Relaxed structures from a DFT study of interstitial H near the interface of amorphous ZrO2 on amorphous SiO2

They can include metastable forms and reference structures, such as a clean host or a free molecule. Learned potentials proposed many of the starting structures, and made any amorphous part.

A periodic cell (HO300Si70Zr80, net moment 1 μB), relaxed in HSE06:
451
Lattice="11 11 0 -11 11 0 0 0 24.5741" pbc="T T T"
Zr -2.977 7.373 0.143
O -3.949 14.698 0.121
Zr -2.97 18.373 0.148
Zr -7.716 10.804 0.238
Zr 3.275 10.805 0.242
Si -2.992 13.382 0.209
O 6.91 14.709 0.164
Si 7.879 13.399 0.269
O 0.72 8.749 0.503
O 0.677 19.795 0.5
O 1.171 3.277 0.556
O 1.2 14.292 0.607
Zr -6.689 7.64 0.935
Zr 4.311 7.637 0.894
O -3.953 12.267 0.951
O 6.941 12.278 1.026
O -1.774 2.84 1.09
O -1.682 13.809 1.095
Zr -0.414 4.661 1.168
O 6.224 8.024 1.242
Zr -0.388 15.675 1.197
O -4.775 8.041 1.254
Zr -0.215 10.385 1.343
O -9.375 11.293 1.281
O 1.596 11.302 1.287
O -1.99 8.739 1.414
O -2.014 19.748 1.424
Zr -0.222 21.445 1.371
O -2.288 5.872 1.519
Zr -3.745 10.102 1.512
Zr 7.225 10.091 1.52
O -2.27 16.879 1.533
O 3.366 9.279 1.928
O -7.018 11.913 1.891
O 3.959 11.904 1.901
O -7.616 9.286 1.957
O -1.968 11.152 2.043
O 8.975 11.169 2.012
Zr -8.78 13.133 2.086
Zr 2.22 13.138 2.126
O 0.64 5.89 2.309
O 0.667 16.902 2.334
O 3.461 6.719 2.488
O -6.82 14.404 2.541
O 3.467 17.73 2.538
O 4.169 14.392 2.579
Zr -5.331 12.987 2.725
Zr 5.644 12.975 2.773
O 0.146 1.45 2.906
O 0.209 9.127 2.985
O -5.149 10.816 2.963
O 5.804 10.796 2.985
O 0.199 12.524 2.986
O -3.606 14.041 3.025
O 7.362 14.043 3.041
O 0.202 20.145 2.987
Zr -1.759 1.913 3.144
O -1.186 4.152 3.245
Zr -3.112 5.006 3.23
Zr -1.727 12.919 3.15
Zr -3.095 16.017 3.243
Zr 1.679 7.667 3.263
O -3.458 9.138 3.337
O 7.527 9.152 3.349
O -1.163 15.161 3.259
Zr 1.682 18.702 3.298
O 1.532 3.484 3.434
Zr -1.651 8.292 3.442
Zr -1.661 19.304 3.438
Zr -7.255 10.494 3.548
Zr 3.712 10.469 3.545
O 1.599 14.531 3.482
Zr 4.029 5.103 3.71
O -5.026 5.518 3.705
Zr 3.995 16.093 3.745
O -5.005 16.529 3.687
O -8.467 12.03 3.933
O 2.561 12.041 3.981
Zr 0.393 5.02 4.368
O -2.636 6.667 4.376
O -2.789 11.617 4.429
O 8.194 11.611 4.423
Zr 0.408 16.041 4.386
O -2.623 17.679 4.381
O -0.048 7.137 4.462
O 2.738 8.784 4.546
O -0.041 18.157 4.462
O 2.224 5.997 4.618
O -8.26 8.814 4.573
O -5.655 12.698 4.651
O 5.378 12.695 4.717
O 2.226 17.018 4.674
Zr -4.279 10.107 4.904
Zr 6.685 10.126 4.914
Zr 1.147 2.017 5.04
Zr 1.151 13.039 5.063
O -0.988 2.356 5.219
O -0.985 13.373 5.245
O -6.274 10.176 5.261
O 4.686 10.185 5.269
O -1.706 20.113 5.346
O -1.722 9.091 5.351
O -7.088 14.891 5.359
O 3.893 14.889 5.41
O -3.356 4.432 5.51
O -4.804 8.181 5.546
O 6.182 8.189 5.538
O -3.354 15.447 5.506
O 4.507 6.303 5.636
O -10.698 11.188 5.678
O 0.295 11.203 5.678
O 4.513 17.298 5.679
Zr -4.426 6.225 5.781
Zr -4.424 17.238 5.809
O 1.302 3.908 5.853
O 1.283 14.917 5.901
O -0.807 5.321 6.068
Zr 9.229 11.372 6.138
O -0.8 16.339 6.074
Zr -6.826 8.386 6.239
Zr 4.16 8.385 6.213
Zr -1.769 11.396 6.151
Zr -1.137 7.333 6.286
Zr -1.12 18.356 6.283
Zr -6.507 13.206 6.4
Zr 4.48 13.203 6.437
Zr -1.914 3.645 6.634
Zr 2.807 5.174 6.639
O -8.533 12.624 6.646
Zr -1.917 14.669 6.629
O 2.436 12.616 6.716
Zr 2.795 16.169 6.69
O -3.649 10.668 6.763
O 7.331 10.673 6.767
O -2.87 17.829 7.144
O -2.895 6.778 7.158
O 0.478 8.134 7.209
Zr -10.07 10.127 7.204
Zr 0.926 10.172 7.217
O 0.522 19.085 7.209
O 8.424 12.846 7.252
O -2.568 12.863 7.264
O -8.145 9.702 7.43
O 3.235 7.025 7.547
O 2.827 9.669 7.455
O -6.069 11.565 7.635
O -5.022 13.876 7.646
O 3.226 18.014 7.594
O 4.911 11.562 7.652
O 5.952 13.872 7.694
O 9.91 10.341 7.814
O -1.076 10.385 7.844
O 3.486 3.676 7.968
O 1.271 5.579 8.02
O -5.864 8.74 7.993
O 5.14 8.785 7.959
O 3.464 14.678 8.038
O 0.094 3.04 8.057
O 1.286 16.538 8.116
O -5.043 16.786 8.086
O -5.121 5.746 8.208
O 0.113 14.028 8.171
Zr -4.178 11.968 8.329
Zr 6.81 11.981 8.338
O -2.093 15.292 8.539
Zr 1.899 2.237 8.582
O -2.121 4.259 8.558
O -9.985 11.415 8.73
Zr 1.895 13.238 8.651
Zr 1.711 7.478 8.837
O 1.059 11.385 8.807
Zr 1.7 18.438 8.9
Zr -3.126 17.054 9.045
Zr -3.15 6.028 9.076
Zr -6.929 10.345 9.068
Zr 4.04 10.37 9.084
Zr -0.072 4.63 9.273
Zr -5.791 15.002 9.29
O -1.14 6.493 9.396
Zr -6.068 7.351 9.432
Zr 4.995 7.417 9.387
Zr 5.168 14.976 9.38
Zr -0.102 15.64 9.354
O -1.136 17.517 9.39
O -7.597 12.285 9.633
O -4.86 10.425 9.707
O 6.112 10.443 9.719
O 3.432 12.322 9.685
O 0.46 19.934 9.746
O -7.774 8.501 9.767
O 3.26 8.491 9.767
O 0.462 8.909 9.812
Zr -0.792 10.718 9.849
Zr 10.203 10.775 9.8
O -2.524 12.074 9.762
O 8.488 12.091 9.751
O 3.997 5.762 9.9
O -4.041 7.591 9.913
O 7.003 7.622 9.909
O -4.957 13.199 10.127
O 3.859 16.764 10.077
O 6.053 13.211 10.168
O -4.039 15.606 10.242
O 1.501 3.541 10.258
O -4.052 4.606 10.3
O 1.452 14.557 10.442
O 1.21 6.293 10.491
O 1.136 17.276 10.612
Zr -2.969 13.85 10.701
Zr 8.058 13.887 10.692
O -1.869 9.216 10.83
O 9.118 9.298 10.794
O -1.058 3.706 10.969
O -1.131 14.721 11.002
O -0.001 0.949 11.135
Zr -0.514 7.564 11.077
Zr -3.893 9.326 11.115
Zr 7.106 9.387 11.129
O -6.908 14.657 11.104
Zr -0.549 18.672 11.053
O -0.089 11.95 11.173
O 4.041 14.638 11.208
O -5.864 8.315 11.435
O 5.175 8.338 11.436
O -7.031 10.589 11.409
O 3.934 10.583 11.424
Zr 2.811 5.192 11.483
Zr -6.747 12.679 11.527
Zr 4.203 12.669 11.62
Zr 2.651 16.093 11.611
Zr 0.4 2.659 11.935
O -2.054 6.537 11.995
Zr 0.278 13.642 12.03
O -2.023 17.663 12.053
O -3.614 10.816 12.341
Si -6.775 9.309 12.356
Si 4.226 9.297 12.355
O 7.384 10.887 12.35
O 2.378 12.808 12.584
O -8.51 12.87 12.572
O -3.048 13.347 12.57
O 7.965 13.418 12.564
O 1.338 4.442 12.705
O 0.418 18.829 12.734
O 0.453 7.383 12.789
O -5.483 12.557 13.019
O 3.646 6.007 13.112
O -3.721 8.083 13.13
O 2.929 8.716 13.124
O 5.526 12.602 13.063
O 1.055 15.354 13.138
O 7.294 8.234 13.162
O -8.077 8.815 13.181
Si -3.936 12.134 13.203
Si 7.087 12.212 13.216
O 3.467 16.943 13.225
Si -2.616 6.893 13.442
Si -2.58 18.076 13.484
O -5.738 9.677 13.581
O 5.23 9.746 13.582
H 1.387 4.51 13.674
O 0.36 2.056 13.856
O 0.244 12.93 13.899
O 1.56 10.703 14.021
Si 1.71 12.292 14.004
Si -9.139 12.509 14.045
O -3.274 5.676 14.286
Si 0.064 7.303 14.341
Si -4.791 8.585 14.29
Si 6.23 8.735 14.334
O -9.084 10.943 14.293
O -3.265 16.895 14.34
Si 0.101 18.602 14.287
O -1.527 7.616 14.407
O -1.337 15.21 14.398
Si 4.405 6.118 14.528
Si 2.177 9.297 14.452
O -1.5 18.801 14.454
O -5.597 7.239 14.607
Si -8.703 9.422 14.559
Si 0.262 15.582 14.573
Si 4.277 17.054 14.614
O 5.428 7.387 14.687
O -5.87 15.679 14.735
O -3.562 11.863 14.751
O 7.521 11.979 14.759
O 0.475 17.152 14.849
O 4.876 15.566 14.899
O 0.285 5.897 15.099
O 0.999 8.391 15.062
O 0.974 19.681 15.088
O -1.549 3.925 15.159
O 2.657 12.818 15.176
O -8.321 13.261 15.206
Si -2.562 15.792 15.3
Si 0.019 4.319 15.385
O -3.901 9.3 15.432
O 7.143 9.47 15.452
Si -2.841 4.8 15.591
O 3.243 9.496 15.634
O -7.638 9.337 15.768
O 3.497 6.309 15.886
Si -3.379 10.78 15.915
Si 7.786 10.919 15.929
O -3.74 14.827 15.886
O 0.692 14.869 15.953
O 3.491 17.423 16.002
Si -5.352 14.955 16.089
O 6.967 14.876 16.175
Si 5.35 14.859 16.287
O 9.346 10.995 16.411
O -6.027 13.512 16.37
O -1.862 10.861 16.485
O 4.775 13.361 16.518
Si -7.55 13.04 16.61
O -1.833 16.437 16.587
Si 3.237 12.877 16.677
O -2.344 5.795 16.767
O 0.399 3.981 16.916
O 0.171 12.463 17.009
O -7.652 11.535 17.127
Si 3.368 9.928 17.174
O -4.292 11.144 17.191
O 0.472 1.33 17.309
Si -7.611 9.947 17.256
O 7.037 11.303 17.302
Si 0.775 13.962 17.277
O -5.894 15.85 17.344
Si 4.162 6.174 17.369
O 2.963 11.463 17.385
O 4.913 9.906 17.507
O 4.721 15.703 17.528
Si 4.2 17.24 17.458
O 2.36 13.894 17.574
O 2.625 2.881 17.731
O -5.417 7.064 17.659
Si 10.064 11.616 17.738
Si -1.085 11.667 17.658
Si 1.015 2.795 17.823
O 5.163 7.378 17.768
O -6.235 9.566 17.961
O 2.526 8.945 18.117
Si -2.148 16.725 18.137
O -8.704 9.269 18.233
O -3.486 17.56 18.218
Si 6.192 10.379 18.297
Si -2.061 5.776 18.351
Si -4.843 10.218 18.374
O -1.973 12.808 18.424
O -1.754 1.782 18.538
O 3.019 6.333 18.509
O 0.01 14.508 18.603
O 3.161 17.738 18.584
O -0.762 6.664 18.688
O -3.92 8.932 18.728
Si 6.397 7.51 18.799
O 6.952 9.025 18.757
O 10.261 10.454 18.847
O -0.662 10.628 18.825
O -0.946 17.571 18.77
O -1.914 4.296 18.927
Si -4.509 7.429 18.945
O -2.425 15.353 18.936
O -3.302 6.414 19.121
Si 2.66 7.77 19.218
Si -1.445 14.119 19.23
O 0.423 3.035 19.309
Si 2.515 19.053 19.295
Si -1.196 2.988 19.482
O 5.863 11.227 19.62
O -5.037 11.148 19.662
O 1.098 18.662 19.876
O 1.275 7.617 19.967
Si -0.275 7.277 20.096
Si -0.413 18.241 20.125
O 6.01 7.068 20.314
O -5.311 7.27 20.326
O 3.741 8.262 20.334
Si -1.122 10.242 20.332
Si 9.767 10.175 20.367
O -1.052 8.644 20.479
O -1.238 19.573 20.55
O -7.56 8.516 20.559
O 8.286 10.75 20.644
O -2.623 10.727 20.661
O -1.445 13.885 20.844
Si -4.042 11.449 20.881
Si 6.856 11.462 20.86
O -3.88 13.037 21.019
O 7.014 13.048 21.044
O -1.506 2.801 21.054
O -0.51 6.19 21.284
Si 4.779 7.47 21.295
O -0.517 17.158 21.33
Si -6.459 7.645 21.376
O 10.772 10.921 21.401
O -0.142 10.99 21.378
Si -2.736 13.835 21.832
O 3.972 6.194 21.865
Si 8.139 13.796 21.921
O 3.797 17.324 21.935
O -4.757 10.912 22.215
O 6.15 10.874 22.177
O -3.298 15.297 22.206
O -3.358 4.284 22.274
O 5.376 8.397 22.503
O -5.717 8.486 22.568
Si 0.366 0.376 22.827
O 0.966 1.898 22.772
Si -0.355 6.604 22.849
O 0.998 7.551 22.799
Si 0.381 11.385 22.843
O 0.943 12.918 22.833
O 1.015 18.547 22.818
O 5.08 15.275 22.939
Si -0.336 17.601 22.881
O 2.55 4.126 22.98
O -5.848 15.183 22.99
O 2.501 15.156 23.007
Si 3.842 5.131 23.093
O -9.341 10.322 23.117
O 1.671 10.326 23.138
Si 3.76 16.2 23.112
Si 6.073 9.678 23.227
O -1.628 7.445 23.317
Si -4.924 9.722 23.258
O 8.311 12.996 23.327
O -2.497 13.063 23.253
Si -4.435 4.639 23.437
Si -4.351 15.61 23.405
O -1.599 18.453 23.351
Si 1.929 2.817 23.711
Si 1.544 8.729 23.722
Si 1.93 13.832 23.749
Si 1.526 19.745 23.739
O -4.296 6.167 23.846
O -4.247 17.142 23.813
O -0.236 5.385 23.916
O -0.215 16.383 23.945
O -3.532 9.348 23.993
O 7.466 9.355 23.982
O -7.893 8.693 24.115
O 3.126 8.676 24.066
O -0.605 11.075 24.052
O 10.411 11.139 24.076
O -7.932 12.822 24.303
O 3.076 12.824 24.302
O 3.857 5.976 24.46
O 5.218 10.209 24.52
O 3.815 16.986 24.513
O -5.754 10.274 24.553

A periodic cell (HO300Si70Zr80, charge -1), relaxed in HSE06:
451
Lattice="11 11 0 -11 11 0 0 0 24.5741" pbc="T T T"
O -3.956 14.697 0.108
Zr -2.974 7.37 0.152
Zr -7.707 10.808 0.232
Zr 3.285 10.809 0.242
Si -3.002 13.379 0.208
O 6.904 14.709 0.176
Zr -2.966 18.369 0.153
Si 7.871 13.396 0.283
O 0.726 8.768 0.527
O 0.681 19.8 0.503
O 1.178 3.277 0.552
O 1.202 14.288 0.6
Zr -6.691 7.639 0.932
Zr 4.31 7.636 0.898
O -3.965 12.269 0.95
O 6.932 12.278 1.038
O -1.779 2.837 1.094
O -1.692 13.808 1.091
Zr -0.416 4.655 1.175
O -4.777 8.04 1.249
O 6.225 8.016 1.237
Zr -0.398 15.668 1.196
O -9.366 11.292 1.266
O 1.609 11.309 1.279
O -1.995 8.738 1.417
Zr -0.209 10.414 1.373
O -2.013 19.741 1.428
Zr -0.219 21.458 1.378
O -2.288 5.869 1.523
Zr -3.752 10.102 1.512
Zr 7.223 10.087 1.527
O -2.276 16.875 1.538
O -7.607 9.287 1.95
O 3.38 9.287 1.927
O -7.019 11.916 1.888
O 3.962 11.909 1.902
O -1.986 11.153 2.042
O 8.965 11.162 2.007
Zr -8.785 13.129 2.086
Zr 2.219 13.136 2.127
O 0.638 5.886 2.305
O 0.662 16.89 2.328
O 3.457 6.723 2.485
O -6.831 14.408 2.545
O 3.463 17.728 2.531
O 4.158 14.394 2.586
Zr -5.341 12.99 2.737
Zr 5.639 12.975 2.781
O 0.131 1.422 2.868
O 0.203 9.138 2.997
O -5.155 10.816 2.963
O 5.803 10.792 2.991
O 0.179 12.481 2.961
O -3.614 14.044 3.027
O 7.358 14.041 3.045
O 0.201 20.147 2.986
Zr -1.764 1.906 3.146
O -1.188 4.147 3.245
Zr -3.112 5.004 3.244
Zr -1.741 12.916 3.153
Zr 1.672 7.67 3.268
O -3.468 9.136 3.335
O -1.169 15.153 3.256
Zr -3.098 16.019 3.261
Zr 1.677 18.697 3.293
O 1.508 3.468 3.429
Zr -1.658 8.295 3.445
O 7.521 9.137 3.35
Zr -1.659 19.302 3.439
Zr -7.259 10.493 3.545
O 1.564 14.506 3.48
Zr 3.714 10.466 3.551
Zr 4.027 5.109 3.718
O -5.027 5.523 3.703
O -5.007 16.53 3.697
Zr 4.002 16.1 3.751
O -8.482 12.022 3.922
O 2.548 12.033 3.976
Zr 0.391 5.019 4.368
O -2.637 6.67 4.379
O -2.799 11.616 4.428
O 8.188 11.601 4.419
Zr 0.402 16.032 4.384
O -2.611 17.678 4.39
O -0.053 7.139 4.457
O 2.739 8.784 4.542
O -0.04 18.152 4.455
O 2.22 5.999 4.609
O -8.268 8.808 4.564
O -5.674 12.697 4.654
O 5.363 12.693 4.72
O 2.221 17.009 4.665
Zr -4.288 10.102 4.906
Zr 6.686 10.11 4.92
Zr 1.149 2.013 5.052
Zr 1.144 13.026 5.069
O -0.987 2.343 5.203
O -0.988 13.366 5.24
O -6.283 10.169 5.255
O 4.688 10.177 5.274
O -1.704 20.112 5.346
O -1.736 9.094 5.351
O -7.092 14.893 5.354
O 3.887 14.887 5.407
O -3.355 4.436 5.5
O -4.81 8.175 5.543
O -3.348 15.447 5.515
O 4.497 6.305 5.639
O 6.183 8.177 5.551
O -10.7 11.178 5.665
O 0.287 11.196 5.689
O 4.506 17.293 5.678
O 1.302 3.915 5.842
Zr -4.429 6.222 5.795
Zr -4.436 17.226 5.842
O 1.28 14.911 5.897
O -0.815 5.322 6.06
Zr 9.231 11.363 6.137
O -0.799 16.334 6.072
Zr -6.833 8.383 6.24
Zr 4.16 8.382 6.23
Zr -1.782 11.388 6.154
Zr -1.143 7.331 6.288
Zr -1.128 18.346 6.278
Zr -6.522 13.213 6.417
Zr 4.474 13.203 6.445
Zr -1.906 3.633 6.629
Zr 2.803 5.17 6.649
O -8.541 12.627 6.636
Zr -1.91 14.66 6.642
O 2.429 12.615 6.713
Zr 2.786 16.167 6.69
O -3.665 10.672 6.761
O 7.332 10.659 6.768
O -2.904 6.787 7.157
O 0.471 8.136 7.197
Zr -10.079 10.105 7.189
Zr 0.909 10.17 7.239
O 8.407 12.842 7.229
O -2.867 17.83 7.152
O 0.508 19.069 7.216
O -2.579 12.862 7.261
O -8.15 9.693 7.416
O 2.815 9.674 7.466
O 3.23 7.024 7.551
O -6.082 11.557 7.628
O 4.911 11.558 7.646
O 3.211 18.012 7.588
O -5.04 13.872 7.662
O 5.948 13.874 7.693
O -1.101 10.374 7.843
O 9.916 10.361 7.817
O 0.058 3.027 7.992
O 3.472 3.668 7.961
O 1.254 5.59 7.994
O -5.871 8.738 7.988
O 5.13 8.774 7.973
O 3.459 14.678 8.031
O 1.28 16.531 8.124
O -5.045 16.79 8.07
O -5.125 5.751 8.195
O 0.093 14.04 8.154
Zr -4.201 11.979 8.333
Zr 6.812 11.975 8.333
O -2.142 4.258 8.534
O -2.107 15.292 8.545
Zr 1.863 2.221 8.602
Zr 1.882 13.243 8.645
O -9.954 11.374 8.718
Zr 1.704 7.479 8.834
O 1.012 11.414 8.806
Zr 1.695 18.43 8.913
Zr -3.144 17.053 9.05
Zr -3.146 6.033 9.079
Zr -6.952 10.35 9.068
Zr 4.052 10.356 9.083
Zr -0.083 4.619 9.235
Zr -5.843 15.005 9.334
O -1.148 6.499 9.365
Zr -6.07 7.355 9.427
Zr 4.971 7.393 9.418
Zr 5.168 14.986 9.369
Zr -0.119 15.642 9.359
O -1.15 17.512 9.418
O -7.595 12.285 9.631
O -4.884 10.43 9.708
O 6.126 10.441 9.712
O 8.467 12.098 9.739
O 3.411 12.307 9.664
O -7.778 8.501 9.762
O 3.253 8.492 9.777
O 0.452 8.924 9.786
Zr -0.821 10.724 9.849
Zr 10.229 10.805 9.818
O -2.538 12.081 9.76
O 0.464 19.923 9.762
O 3.993 5.744 9.905
O -4.046 7.597 9.902
O 6.997 7.617 9.921
O -4.971 13.203 10.14
O 3.844 16.775 10.073
O 1.466 3.533 10.159
O 6.026 13.209 10.17
O -4.061 15.612 10.248
O -4.058 4.605 10.29
O 1.44 14.55 10.429
O 1.189 6.322 10.472
O 1.132 17.271 10.625
Zr -2.998 13.858 10.703
Zr 8.07 13.89 10.685
O -1.883 9.214 10.814
O 9.132 9.312 10.821
O -1.097 3.764 10.943
O -0.008 1.075 11.021
O -1.139 14.704 10.998
Zr -0.508 7.562 11.06
Zr -3.903 9.332 11.11
Zr 7.118 9.386 11.124
O -6.949 14.65 11.137
Zr -0.548 18.677 11.074
O -0.108 11.915 11.209
O 4.038 14.646 11.179
O -5.861 8.307 11.429
O 5.181 8.347 11.44
O -7.066 10.569 11.422
O 3.956 10.594 11.417
Zr -6.791 12.68 11.547
Zr 2.719 5.193 11.593
Zr 4.238 12.677 11.58
Zr 2.644 16.082 11.612
Zr 0.388 2.789 11.991
O -2.054 6.545 11.972
Zr 0.277 13.626 12.013
O -2.016 17.663 12.079
O -3.606 10.826 12.331
Si -6.774 9.291 12.359
Si 4.232 9.307 12.352
O 7.368 10.886 12.354
O 2.398 12.86 12.542
O 1.301 4.447 12.617
O -8.555 12.833 12.556
O -3.073 13.362 12.572
O 7.961 13.42 12.558
O 0.455 7.413 12.775
O 0.418 18.825 12.766
O -5.501 12.543 13.022
O 3.662 6.079 13.136
O -3.714 8.09 13.116
O 2.916 8.748 13.102
O 5.521 12.613 13.061
O 1.028 15.344 13.131
O 7.294 8.229 13.178
O -8.022 8.719 13.214
Si -3.951 12.137 13.195
Si 7.081 12.217 13.212
O 3.484 16.9 13.23
Si -2.603 6.904 13.423
Si -2.58 18.072 13.508
O -5.722 9.684 13.565
O 5.224 9.741 13.594
O 0.283 1.943 13.803
O 0.287 12.953 13.905
Si -9.235 12.367 13.976
Si 1.782 12.38 13.992
O -9.282 10.782 14.077
O 1.712 10.798 14.072
O -3.251 5.689 14.277
Si 0.074 7.37 14.333
Si -4.776 8.595 14.278
Si 6.231 8.736 14.346
O -3.259 16.876 14.349
Si 0.096 18.555 14.313
O -1.525 7.641 14.383
Si 2.209 9.336 14.448
O -1.368 15.137 14.428
Si -8.728 9.367 14.536
O -1.501 18.799 14.481
Si 4.398 6.141 14.553
O -5.587 7.251 14.595
Si 0.232 15.517 14.575
Si 4.314 17.042 14.604
O 5.449 7.39 14.735
O -3.556 11.867 14.742
H 1.213 3.785 14.818
O 7.511 11.99 14.758
O -5.896 15.689 14.753
O 4.957 15.573 14.885
O 0.415 17.089 14.853
O 0.948 8.531 15.017
O -1.4 4.035 15.055
O 2.725 12.982 15.131
O 0.349 6.038 15.174
O -8.336 12.939 15.178
O 1.036 19.548 15.152
Si -2.588 15.757 15.312
O -3.89 9.307 15.426
Si 0.133 4.471 15.461
Si -2.745 4.796 15.544
O 7.144 9.483 15.458
O 3.281 9.403 15.642
O -7.669 9.517 15.745
O 3.494 6.328 15.916
Si -3.369 10.789 15.906
Si 7.779 10.933 15.929
O -3.782 14.811 15.9
O 0.685 14.84 15.97
O 3.535 17.404 16
O 7.071 14.833 16.106
Si -5.398 14.943 16.098
O -6.098 13.507 16.348
Si 5.453 14.854 16.256
O 9.334 11.021 16.419
O -1.851 10.867 16.48
O 4.842 13.371 16.513
Si 3.291 12.92 16.637
Si -7.609 12.998 16.605
O -1.857 16.408 16.597
O -2.301 5.756 16.77
O 0.261 4.131 17.047
O 0.208 12.436 17.033
Si 3.38 9.923 17.155
O -4.281 11.159 17.183
O 0.418 1.427 17.265
Si -7.623 9.983 17.284
O 7.026 11.312 17.303
O 2.986 11.471 17.254
O -7.679 11.578 17.349
Si 0.808 13.938 17.293
Si 4.159 6.177 17.392
O -5.919 15.836 17.368
Si 4.263 17.223 17.448
O 4.911 9.901 17.542
O 4.839 15.704 17.505
O 2.55 2.979 17.593
O 2.4 13.891 17.578
O -5.379 7.083 17.651
Si -1.067 11.653 17.66
Si 10.051 11.665 17.733
Si 0.953 2.888 17.808
O 5.179 7.367 17.786
O -6.221 9.562 17.917
O 2.52 8.991 18.137
Si -2.138 16.707 18.148
O -8.688 9.208 18.217
Si 6.203 10.375 18.304
O -3.474 17.541 18.263
Si -2.023 5.765 18.353
Si -4.844 10.23 18.357
O -1.949 12.801 18.423
O 3.017 6.367 18.531
O -1.776 1.803 18.568
O 0.048 14.479 18.628
O 3.216 17.687 18.581
O -0.721 6.652 18.694
O -3.91 8.957 18.727
O 6.973 9.021 18.749
Si 6.411 7.508 18.814
O 10.298 10.501 18.834
O -0.663 10.61 18.831
O -0.926 17.557 18.757
Si -4.474 7.446 18.939
O -1.924 4.31 19.004
O -2.392 15.339 18.958
O -3.255 6.449 19.1
Si 2.66 7.807 19.23
Si -1.415 14.101 19.242
O 0.425 3.025 19.337
Si 2.551 19 19.28
Si -1.193 2.993 19.521
O 5.881 11.217 19.63
O -5.048 11.154 19.651
O 1.143 18.589 19.869
O 1.279 7.66 19.991
Si -0.264 7.28 20.105
Si -0.385 18.226 20.11
O 6.016 7.088 20.333
O -5.272 7.265 20.323
O 3.749 8.291 20.344
Si -1.131 10.231 20.337
Si 9.802 10.187 20.347
O -7.529 8.493 20.537
O -1.069 8.632 20.485
O -1.18 19.583 20.509
O 8.311 10.739 20.633
O -2.631 10.724 20.655
Si -4.051 11.445 20.871
Si 6.884 11.454 20.861
O -1.432 13.856 20.855
O -3.88 13.033 21.014
O 7.035 13.041 21.043
O -1.488 2.789 21.095
O -0.49 6.189 21.292
Si 4.778 7.487 21.305
O -0.522 17.163 21.329
Si -6.431 7.63 21.366
O 10.79 10.928 21.398
O -0.155 10.977 21.391
Si -2.732 13.821 21.831
O 3.964 6.21 21.864
Si 8.145 13.789 21.94
O 3.821 17.309 21.921
O -4.765 10.903 22.203
O 6.181 10.868 22.18
O -3.286 15.288 22.197
O -3.355 4.277 22.288
O 5.375 8.403 22.519
O -5.708 8.476 22.565
Si 0.376 0.38 22.829
O 0.975 1.901 22.77
O 0.997 7.551 22.826
O 0.943 12.913 22.829
O 1.013 18.55 22.819
Si -0.353 6.6 22.859
Si 0.378 11.381 22.851
O 5.082 15.264 22.947
Si -0.341 17.607 22.88
O 2.556 4.131 22.976
O -5.842 15.194 22.964
O 2.501 15.152 22.998
Si 3.846 5.138 23.086
O -9.334 10.323 23.116
O 1.669 10.325 23.141
Si 3.764 16.194 23.106
Si 6.085 9.68 23.236
O -1.631 7.437 23.319
Si -4.918 9.716 23.253
O 8.296 12.984 23.343
O -2.506 13.05 23.254
O -1.601 18.466 23.346
Si -4.435 4.636 23.447
Si -4.344 15.611 23.39
Si 1.939 2.82 23.709
Si 1.542 8.735 23.742
Si 1.933 13.828 23.744
Si 1.528 19.748 23.742
O -4.232 17.142 23.797
O -0.239 5.378 23.921
O -4.298 6.164 23.851
O -0.226 16.388 23.944
O -3.527 9.346 23.988
O 7.475 9.353 23.991
O -7.89 8.692 24.11
O 3.127 8.679 24.072
O -0.601 11.081 24.069
O 10.418 11.142 24.075
O -7.918 12.824 24.289
O 3.086 12.822 24.287
O 3.869 5.974 24.457
O 5.23 10.219 24.523
O -5.747 10.27 24.547
O 3.81 16.986 24.503
